Relaxed surfaces of Y10Sn3Pb3 (P-62m)

Miller indices refer to the conventional cell with roughly a = 8.9 Å, c = 6.6 Å. A slab's termination, or an adsorbate's site, needn't be the most stable one. Unless it was free, the lattice is the bulk crystal's, which may come from another functional.

A (0001) slab with Sn9Y13 beyond the crystal's formula (3 Pb, 12 Sn and 23 Y atoms, net moment 0.9 μB), relaxed in r2SCAN:
38
Lattice="8.9937 0 0 -4.4969 7.7888 0 0 0 28.5555" pbc="T T F"
Sn 3.448 0 7.756
Sn -1.724 2.986 7.756
Sn 2.773 4.802 7.756
Y 6.681 0 7.853
Y 1.156 2.003 7.853
Y -3.341 5.786 7.853
Y 4.497 2.596 9.12
Y 0 5.193 9.12
Y 2.177 0 10.943
Y -1.088 1.885 10.943
Y 3.408 5.904 10.943
Sn 5.436 0 10.972
Sn 1.779 3.081 10.972
Sn -2.718 4.708 10.972
Y 4.497 2.596 12.592
Y 0 5.193 12.592
Pb 3.558 0 14.278
Y 6.848 0 14.278
Y 1.073 1.858 14.278
Pb -1.779 3.082 14.278
Pb 2.718 4.707 14.278
Y -3.424 5.93 14.278
Y 4.497 2.596 15.963
Y 0 5.193 15.963
Y 2.177 0 17.613
Sn 5.436 0 17.583
Y -1.088 1.885 17.613
Sn 1.779 3.081 17.583
Sn -2.718 4.708 17.583
Y 3.408 5.904 17.613
Y 4.497 2.596 19.435
Y 0 5.193 19.435
Y 6.681 0 20.702
Y 1.156 2.003 20.702
Y -3.341 5.786 20.702
Sn 3.448 0 20.799
Sn -1.724 2.986 20.799
Sn 2.773 4.802 20.799

A (0001) slab with Pb2Sn7Y13 beyond the crystal's formula (5 Pb, 10 Sn and 23 Y atoms, net moment 0.9 μB), relaxed in r2SCAN:
38
Lattice="8.9937 0 0 -4.4969 7.7888 0 0 0 28.5555" pbc="T T F"
Pb -1.733 3.001 7.667
Sn 3.454 0 7.766
Sn 2.769 4.798 7.766
Y 1.164 1.994 7.856
Y -3.353 5.807 7.855
Y 2.188 7.778 7.856
Y 4.502 2.6 9.12
Y -0.006 5.19 9.12
Y 2.177 0 10.948
Y 3.408 5.903 10.948
Sn 5.437 0.001 10.971
Y -1.085 1.88 10.957
Sn 1.778 3.081 10.971
Sn -2.718 4.708 10.974
Y 4.497 2.596 12.592
Y 0 5.193 12.592
Pb 3.557 0 14.278
Y 6.846 -0.001 14.278
Y 1.074 1.859 14.278
Pb -1.778 3.08 14.278
Pb 2.718 4.708 14.278
Y -3.422 5.928 14.278
Y 4.497 2.596 15.963
Y 0 5.193 15.963
Y 2.177 0 17.607
Sn 5.437 0.001 17.584
Y -1.085 1.88 17.599
Sn 1.778 3.081 17.584
Sn -2.718 4.708 17.582
Y 3.408 5.903 17.607
Y 4.502 2.6 19.436
Y -0.006 5.19 19.436
Y 1.164 1.994 20.699
Y -3.353 5.807 20.7
Y 2.188 7.778 20.699
Sn 3.454 0 20.79
Sn 2.769 4.798 20.79
Pb -1.733 3.001 20.889

A (0001) slab with Sn6Y6 beyond the crystal's formula (12 Pb, 18 Sn and 46 Y atoms, net moment 1.9 μB), relaxed in r2SCAN:
76
Lattice="8.9937 0 0 0 15.5776 0 0 0 28.5555" pbc="T T F"
Pb 7.26 3.007 7.671
Pb 7.967 7.793 7.666
Pb 3.471 15.575 7.669
Sn 2.769 4.799 7.766
Sn 2.771 10.78 7.761
Sn 7.269 12.584 7.762
Y 1.154 1.998 7.861
Y 5.632 5.807 7.858
Y 2.209 7.79 7.858
Y 5.643 9.792 7.86
Y 1.148 13.574 7.861
Y 6.709 15.569 7.859
Y 4.501 2.594 9.11
Y 8.99 5.199 9.111
Y 0.002 10.381 9.117
Y 4.497 12.984 9.116
Y 3.407 9.675 10.949
Y 7.904 13.69 10.949
Y 2.171 -0.001 10.958
Sn 5.436 0.001 10.969
Y 7.907 1.882 10.96
Sn 1.778 3.08 10.967
Sn 6.276 4.709 10.968
Y 3.406 5.902 10.95
Sn 0.938 7.789 10.971
Y 6.668 7.79 10.961
Sn 6.275 10.869 10.972
Sn 1.779 12.497 10.973
Y 4.496 2.596 12.589
Y -0.001 5.192 12.589
Y -0.001 10.384 12.591
Y 4.496 12.982 12.59
Pb 3.556 0 14.278
Y 6.842 -0.001 14.278
Y 1.074 1.861 14.278
Pb 7.214 3.08 14.278
Pb 2.717 4.708 14.278
Y 5.571 5.926 14.278
Y 2.346 7.788 14.278
Pb 8.053 7.788 14.278
Y 5.57 9.65 14.278
Pb 2.717 10.869 14.278
Pb 7.214 12.497 14.278
Y 1.073 13.716 14.278
Y 4.496 2.596 15.967
Y -0.001 5.192 15.966
Y -0.001 10.384 15.965
Y 4.496 12.982 15.965
Y 2.171 -0.001 17.597
Sn 5.436 0.001 17.586
Y 7.907 1.882 17.596
Sn 1.778 3.08 17.588
Sn 6.276 4.709 17.588
Y 3.406 5.902 17.605
Sn 0.938 7.789 17.585
Y 6.668 7.79 17.594
Y 3.407 9.675 17.606
Sn 6.275 10.869 17.583
Sn 1.779 12.497 17.583
Y 7.904 13.69 17.607
Y 4.501 2.594 19.445
Y 8.99 5.199 19.444
Y 0.002 10.381 19.439
Y 4.497 12.984 19.439
Y 1.154 1.998 20.694
Y 5.632 5.807 20.697
Y 2.209 7.79 20.698
Y 5.643 9.792 20.695
Y 1.148 13.574 20.694
Y 6.709 15.569 20.696
Sn 2.769 4.799 20.789
Sn 2.771 10.78 20.794
Sn 7.269 12.584 20.793
Pb 7.26 3.007 20.885
Pb 7.967 7.793 20.89
Pb 3.471 15.575 20.887

A (0001) slab with Pb6Y8 beyond the crystal's formula (18 Pb, 12 Sn and 48 Y atoms, net moment 6.3 μB), relaxed in r2SCAN:
78
Lattice="8.9937 0 0 0 15.5776 0 0 0 31.9057" pbc="T T F"
Y 4.482 12.975 7.767
Pb 2.742 10.879 9.17
Pb 7.179 12.523 9.152
Pb 3.549 15.523 9.164
Pb 2.76 4.754 9.341
Pb 7.248 3.032 9.356
Pb 8.001 7.813 9.357
Y 1.109 1.917 9.525
Y 5.637 5.826 9.54
Y 2.235 7.783 9.539
Y 6.835 0.022 9.588
Y 5.61 9.699 9.612
Y 1.061 13.699 9.586
Y 4.499 2.561 10.785
Y 0.012 5.192 10.791
Y 8.98 10.424 10.792
Y 4.502 12.981 11.049
Sn 1.792 3.079 12.609
Sn 6.281 4.705 12.625
Y 3.421 5.912 12.635
Sn 0.944 7.795 12.607
Sn 1.748 12.506 12.639
Y 2.164 0.007 12.69
Sn 5.449 0.019 12.662
Y 7.923 1.887 12.661
Y 6.679 7.776 12.667
Y 3.397 9.671 12.687
Sn 6.276 10.843 12.662
Y 7.894 13.694 12.713
Y 0.007 10.374 14.249
Y 4.494 2.61 14.254
Y 0.012 5.196 14.252
Y 4.483 12.983 14.301
Pb 3.54 0.019 15.953
Y 6.827 0.014 15.953
Y 1.068 1.868 15.953
Pb 7.22 3.09 15.953
Pb 2.722 4.714 15.953
Y 5.578 5.925 15.953
Y 2.353 7.785 15.953
Pb 8.059 7.78 15.953
Y 5.593 9.654 15.953
Pb 2.717 10.847 15.953
Pb 7.224 12.502 15.953
Y 1.07 13.708 15.953
Y 4.483 12.983 17.605
Y 4.494 2.61 17.652
Y 0.012 5.196 17.653
Y 0.007 10.374 17.657
Y 2.164 0.007 19.216
Sn 5.449 0.019 19.244
Y 7.923 1.887 19.244
Y 6.679 7.776 19.239
Y 3.397 9.671 19.219
Sn 6.276 10.843 19.243
Y 7.894 13.694 19.192
Sn 1.792 3.079 19.296
Sn 6.281 4.705 19.281
Y 3.421 5.912 19.27
Sn 0.944 7.795 19.298
Sn 1.748 12.506 19.267
Y 4.502 12.981 20.857
Y 4.499 2.561 21.121
Y 0.012 5.192 21.115
Y 8.98 10.424 21.114
Y 6.835 0.022 22.318
Y 5.61 9.699 22.294
Y 1.061 13.699 22.32
Y 1.109 1.917 22.381
Y 5.637 5.826 22.366
Y 2.235 7.783 22.367
Pb 7.248 3.032 22.549
Pb 8.001 7.813 22.549
Pb 2.76 4.754 22.565
Pb 2.742 10.879 22.736
Pb 3.549 15.523 22.742
Pb 7.179 12.523 22.753
Y 4.482 12.975 24.139

A (0001) slab with Pb3Y3 beyond the crystal's formula (9 Pb, 6 Sn and 23 Y atoms, net moment 0.9 μB), relaxed in r2SCAN:
38
Lattice="8.9937 0 0 -4.4969 7.7888 0 0 0 28.5555" pbc="T T F"
Pb 3.48 0 7.677
Pb -1.74 3.013 7.677
Pb 2.757 4.775 7.677
Y 6.715 0 7.859
Y 1.139 1.974 7.859
Y -3.357 5.815 7.859
Y 4.497 2.596 9.112
Y 0 5.193 9.112
Y 2.173 0 10.965
Sn 5.436 0 10.966
Y -1.086 1.882 10.965
Sn 1.779 3.081 10.966
Sn -2.718 4.708 10.966
Y 3.41 5.907 10.965
Y 4.497 2.596 12.589
Y 0 5.193 12.589
Pb 3.557 0 14.278
Y 6.843 0 14.278
Y 1.075 1.862 14.278
Pb -1.778 3.08 14.278
Pb 2.718 4.708 14.278
Y -3.422 5.926 14.278
Y 4.497 2.596 15.967
Y 0 5.193 15.967
Y 2.173 0 17.591
Sn 5.436 0 17.59
Y -1.086 1.882 17.591
Sn 1.779 3.081 17.59
Sn -2.718 4.708 17.59
Y 3.41 5.907 17.591
Y 4.497 2.596 19.444
Y 0 5.193 19.444
Y 6.715 0 20.697
Y 1.139 1.974 20.697
Y -3.357 5.815 20.697
Pb 3.48 0 20.878
Pb -1.74 3.013 20.878
Pb 2.757 4.775 20.878

A (0001) slab with Pb3Y5 beyond the crystal's formula (9 Pb, 6 Sn and 25 Y atoms, net moment 4.4 μB), relaxed in r2SCAN:
40
Lattice="8.9937 0 0 -4.4969 7.7888 0 0 0 31.9057" pbc="T T F"
Y 0 5.193 7.78
Pb -1.759 3.105 9.169
Pb 2.688 4.713 9.169
Pb -0.929 7.76 9.169
Y 6.849 0.014 9.582
Y 1.084 1.85 9.582
Y 5.557 5.925 9.582
Y 4.497 2.596 10.787
Y 0 5.193 11.043
Sn 5.454 0.024 12.631
Sn 1.791 3.053 12.631
Sn 6.246 4.711 12.631
Y -1.085 1.888 12.694
Y 3.404 5.906 12.694
Y -2.32 7.784 12.694
Y 4.497 2.596 14.247
Y 0 5.193 14.298
Pb 3.546 0.006 15.953
Y 6.837 0.007 15.953
Y 1.085 1.865 15.953
Pb 7.215 3.068 15.953
Pb 2.729 4.715 15.953
Y 5.569 5.917 15.953
Y 0 5.193 17.608
Y 4.497 2.596 17.658
Y -1.085 1.888 19.211
Y 3.404 5.906 19.211
Y -2.32 7.784 19.211
Sn 5.454 0.024 19.274
Sn 1.791 3.053 19.274
Sn 6.246 4.711 19.274
Y 0 5.193 20.863
Y 4.497 2.596 21.119
Y 6.849 0.014 22.324
Y 1.084 1.85 22.324
Y 5.557 5.925 22.324
Pb -1.759 3.105 22.737
Pb 2.688 4.713 22.737
Pb -0.929 7.76 22.737
Y 0 5.193 24.126

A (0001) slab with Pb9Y13 beyond the crystal's formula (12 Pb, 3 Sn and 23 Y atoms, net moment 1.3 μB), relaxed in r2SCAN:
38
Lattice="8.9937 0 0 -4.4969 7.7888 0 0 0 28.5555" pbc="T T F"
Pb 5.512 0 7.653
Pb 1.741 3.015 7.653
Pb -2.756 4.774 7.653
Y 2.263 0 7.828
Y -1.132 1.96 7.828
Y 3.365 5.829 7.828
Y 4.497 2.596 9.08
Y 0 5.193 9.08
Pb 3.567 0 10.969
Y 6.827 0 10.975
Y 1.083 1.877 10.975
Pb -1.784 3.089 10.969
Pb 2.713 4.7 10.969
Y -3.413 5.912 10.975
Y 4.497 2.596 12.622
Y 0 5.193 12.622
Y 2.154 0 14.278
Sn 5.446 0 14.278
Y -1.077 1.865 14.278
Sn 1.774 3.073 14.278
Sn -2.723 4.716 14.278
Y 3.42 5.923 14.278
Y 4.497 2.596 15.934
Y 0 5.193 15.934
Pb 3.567 0 17.587
Y 6.827 0 17.581
Y 1.083 1.877 17.581
Pb -1.784 3.089 17.587
Pb 2.713 4.7 17.587
Y -3.413 5.912 17.581
Y 4.497 2.596 19.475
Y 0 5.193 19.475
Y 2.263 0 20.727
Y -1.132 1.96 20.727
Y 3.365 5.829 20.727
Pb 5.512 0 20.902
Pb 1.741 3.015 20.902
Pb -2.756 4.774 20.902

A (0001) slab with PbSn2Y3 beyond the crystal's formula (7 Pb, 8 Sn and 23 Y atoms, net moment 0.9 μB), relaxed in r2SCAN:
38
Lattice="8.9937 0 0 -4.4969 7.7888 0 0 0 28.5555" pbc="T T F"
Pb 7.256 3.008 7.672
Pb 2.759 4.781 7.672
Sn 3.459 0 7.775
Y 6.691 0 7.855
Y 1.149 1.971 7.855
Y -3.348 5.818 7.855
Y 4.496 2.603 9.117
Y -0.001 5.186 9.117
Y 2.178 0 10.953
Sn 5.437 0 10.967
Y -1.085 1.88 10.96
Sn 1.779 3.081 10.97
Sn -2.718 4.708 10.97
Y 3.412 5.909 10.96
Y 4.497 2.596 12.591
Y 0.001 5.193 12.591
Pb 3.557 0 14.278
Y 6.845 0 14.278
Y 1.076 1.862 14.278
Pb -1.778 3.08 14.278
Pb 2.719 4.709 14.278
Y -3.421 5.927 14.278
Y 4.497 2.596 15.964
Y 0.001 5.193 15.964
Y 2.178 0 17.603
Sn 5.437 0 17.589
Y -1.085 1.88 17.595
Sn 1.779 3.081 17.585
Sn -2.718 4.708 17.585
Y 3.412 5.909 17.595
Y 4.496 2.603 19.438
Y -0.001 5.186 19.438
Y 6.691 0 20.701
Y 1.149 1.971 20.7
Y -3.348 5.818 20.7
Sn 3.459 0 20.781
Pb 7.256 3.008 20.883
Pb 2.759 4.781 20.883

A (0001) slab with Pb6Y12 beyond the crystal's formula (12 Pb, 6 Sn and 32 Y atoms, net moment 15.6 μB), relaxed in r2SCAN:
50
Lattice="8.9937 0 0 0 15.5776 0 0 0 25.278" pbc="T T F"
Y 0.17 5.075 7.628
Y 4.225 2.612 7.682
Y 0.105 10.416 7.726
Pb 7.126 3.098 8.893
Pb 8.104 7.758 8.943
Pb 7.255 12.473 9.141
Pb 3.545 0.034 9.194
Pb 2.728 10.883 9.196
Pb 2.74 4.757 9.298
Y 1.046 1.915 9.527
Y 5.602 5.938 9.615
Y 2.349 7.811 9.598
Y 5.596 9.662 9.598
Y 1.096 13.717 9.603
Y 6.824 15.563 9.593
Y 4.519 12.994 10.818
Y 8.928 5.196 10.944
Y 4.565 2.601 10.971
Y 8.959 10.329 10.984
Y 7.885 1.881 12.639
Sn 1.752 3.067 12.639
Sn 6.263 4.741 12.639
Y 3.378 5.863 12.639
Sn 0.96 7.764 12.639
Y 6.688 7.807 12.639
Y 3.376 9.727 12.639
Sn 6.221 10.875 12.639
Sn 1.792 12.522 12.639
Y 7.889 13.637 12.639
Sn 5.457 15.538 12.639
Y 2.22 15.575 12.639
Y 4.565 2.601 14.307
Y 8.928 5.196 14.334
Y 8.959 10.329 14.294
Y 4.519 12.994 14.46
Y 5.602 5.938 15.663
Y 2.349 7.811 15.68
Y 5.596 9.662 15.68
Y 1.096 13.717 15.675
Y 6.824 15.563 15.685
Y 1.046 1.915 15.751
Pb 2.74 4.757 15.98
Pb 3.545 0.034 16.084
Pb 2.728 10.883 16.082
Pb 7.255 12.473 16.137
Pb 8.104 7.758 16.335
Pb 7.126 3.098 16.385
Y 4.225 2.612 17.596
Y 0.105 10.416 17.552
Y 0.17 5.075 17.65

A (0001) slab with Sn3Y3 beyond the crystal's formula (6 Pb, 9 Sn and 23 Y atoms, net moment 1.1 μB), relaxed in r2SCAN:
38
Lattice="8.9937 0 0 -4.4969 7.7888 0 0 0 28.5555" pbc="T T F"
Sn 5.546 0 7.728
Sn 1.724 2.986 7.728
Sn -2.773 4.803 7.728
Y 2.299 0 7.829
Y -1.149 1.991 7.829
Y 3.347 5.798 7.829
Y 4.497 2.596 9.084
Y 0 5.193 9.084
Pb 3.567 0 10.974
Y 6.823 0 10.961
Y 1.085 1.88 10.961
Pb -1.784 3.089 10.974
Pb 2.713 4.699 10.974
Y -3.412 5.909 10.961
Y 4.497 2.596 12.622
Y 0 5.193 12.622
Y 2.154 0 14.278
Sn 5.445 0 14.278
Y -1.077 1.865 14.278
Sn 1.774 3.073 14.278
Sn -2.723 4.716 14.278
Y 3.42 5.924 14.278
Y 4.497 2.596 15.933
Y 0 5.193 15.933
Pb 3.567 0 17.582
Y 6.823 0 17.595
Y 1.085 1.88 17.595
Pb -1.784 3.089 17.582
Pb 2.713 4.699 17.582
Y -3.412 5.909 17.595
Y 4.497 2.596 19.471
Y 0 5.193 19.471
Y 2.299 0 20.726
Y -1.149 1.991 20.726
Y 3.347 5.798 20.726
Sn 5.546 0 20.827
Sn 1.724 2.986 20.827
Sn -2.773 4.803 20.827

A (0001) slab with Sn3Y5 beyond the crystal's formula (6 Pb, 9 Sn and 25 Y atoms, net moment 3.9 μB), relaxed in r2SCAN:
40
Lattice="8.9937 0 0 -4.4969 7.7888 0 0 0 31.833" pbc="T T F"
Y 4.497 2.596 7.774
Sn 5.438 0.058 9.195
Sn 1.828 3.051 9.195
Sn 6.225 4.68 9.195
Y -1.065 1.875 9.51
Y 3.405 5.929 9.51
Y -2.34 7.774 9.51
Y 0 5.193 10.679
Y 4.497 2.596 10.979
Pb -1.75 3.089 12.604
Pb 2.697 4.728 12.604
Pb -0.946 7.76 12.604
Y 6.823 0.006 12.653
Y 1.09 1.877 12.653
Y 5.577 5.906 12.653
Y 0 5.193 14.249
Y 4.497 2.596 14.298
Y -1.074 1.876 15.916
Sn 1.765 3.064 15.916
Sn -2.726 4.728 15.916
Y 3.41 5.921 15.916
Y -2.335 7.781 15.916
Sn 0.96 7.785 15.916
Y 4.497 2.596 17.535
Y 0 5.193 17.584
Y 6.823 0.006 19.18
Y 1.09 1.877 19.18
Pb -1.75 3.089 19.229
Pb 2.697 4.728 19.229
Y 5.577 5.906 19.18
Pb -0.946 7.76 19.229
Y 4.497 2.596 20.854
Y 0 5.193 21.154
Y -1.065 1.875 22.323
Y 3.405 5.929 22.323
Y -2.34 7.774 22.323
Sn 5.438 0.058 22.638
Sn 1.828 3.051 22.638
Sn 6.225 4.68 22.638
Y 4.497 2.596 24.059

A (0001) slab with Pb4Y8 beyond the crystal's formula (16 Pb, 12 Sn and 48 Y atoms, net moment 10.4 μB), relaxed in r2SCAN:
76
Lattice="8.9937 0 0 0 15.5776 0 0 0 31.9057" pbc="T T F"
Y 8.98 5.168 7.787
Pb 7.226 3.06 9.183
Pb 2.686 4.696 9.184
Pb 8.035 7.739 9.155
Pb 7.217 12.549 9.342
Pb 2.737 10.878 9.356
Y 5.585 9.71 9.535
Y 5.55 5.894 9.599
Y 2.34 7.819 9.582
Y 1.104 13.64 9.601
Y 1.124 1.88 9.686
Y 7.108 15.571 9.661
Y 4.485 2.577 10.828
Y 8.972 10.338 10.789
Y 4.491 13.047 10.822
Y 8.975 5.176 11.04
Sn 5.43 0.006 12.55
Sn 6.227 4.716 12.64
Sn 0.944 7.813 12.647
Sn 6.263 10.879 12.597
Sn 1.776 12.49 12.623
Y 7.895 1.902 12.719
Sn 1.78 3.057 12.672
Y 3.382 5.89 12.701
Y 6.648 7.797 12.681
Y 3.412 9.682 12.668
Y 7.914 13.694 12.688
Y 2.166 15.567 12.698
Y 4.494 2.583 14.25
Y 8.974 10.399 14.248
Y 8.972 5.204 14.296
Y 4.49 12.979 14.25
Y 6.827 0 15.953
Y 1.083 1.869 15.953
Pb 7.204 3.066 15.953
Pb 2.715 4.716 15.953
Y 5.557 5.919 15.953
Y 2.321 7.802 15.953
Pb 8.025 7.81 15.953
Y 5.554 9.664 15.953
Pb 2.706 10.875 15.953
Pb 7.206 12.506 15.953
Y 1.068 13.714 15.953
Pb 3.551 15.568 15.953
Y 8.972 5.204 17.61
Y 4.494 2.583 17.656
Y 8.974 10.399 17.657
Y 4.49 12.979 17.655
Y 7.895 1.902 19.187
Sn 1.78 3.057 19.234
Y 3.382 5.89 19.204
Y 6.648 7.797 19.224
Y 3.412 9.682 19.238
Y 7.914 13.694 19.218
Y 2.166 15.567 19.208
Sn 6.227 4.716 19.266
Sn 0.944 7.813 19.259
Sn 6.263 10.879 19.309
Sn 1.776 12.49 19.282
Sn 5.43 0.006 19.356
Y 8.975 5.176 20.865
Y 4.485 2.577 21.078
Y 8.972 10.338 21.117
Y 4.491 13.047 21.084
Y 1.124 1.88 22.22
Y 7.108 15.571 22.244
Y 5.55 5.894 22.307
Y 2.34 7.819 22.323
Y 1.104 13.64 22.305
Y 5.585 9.71 22.371
Pb 2.737 10.878 22.55
Pb 7.217 12.549 22.563
Pb 7.226 3.06 22.723
Pb 2.686 4.696 22.722
Pb 8.035 7.739 22.75
Y 8.98 5.168 24.119
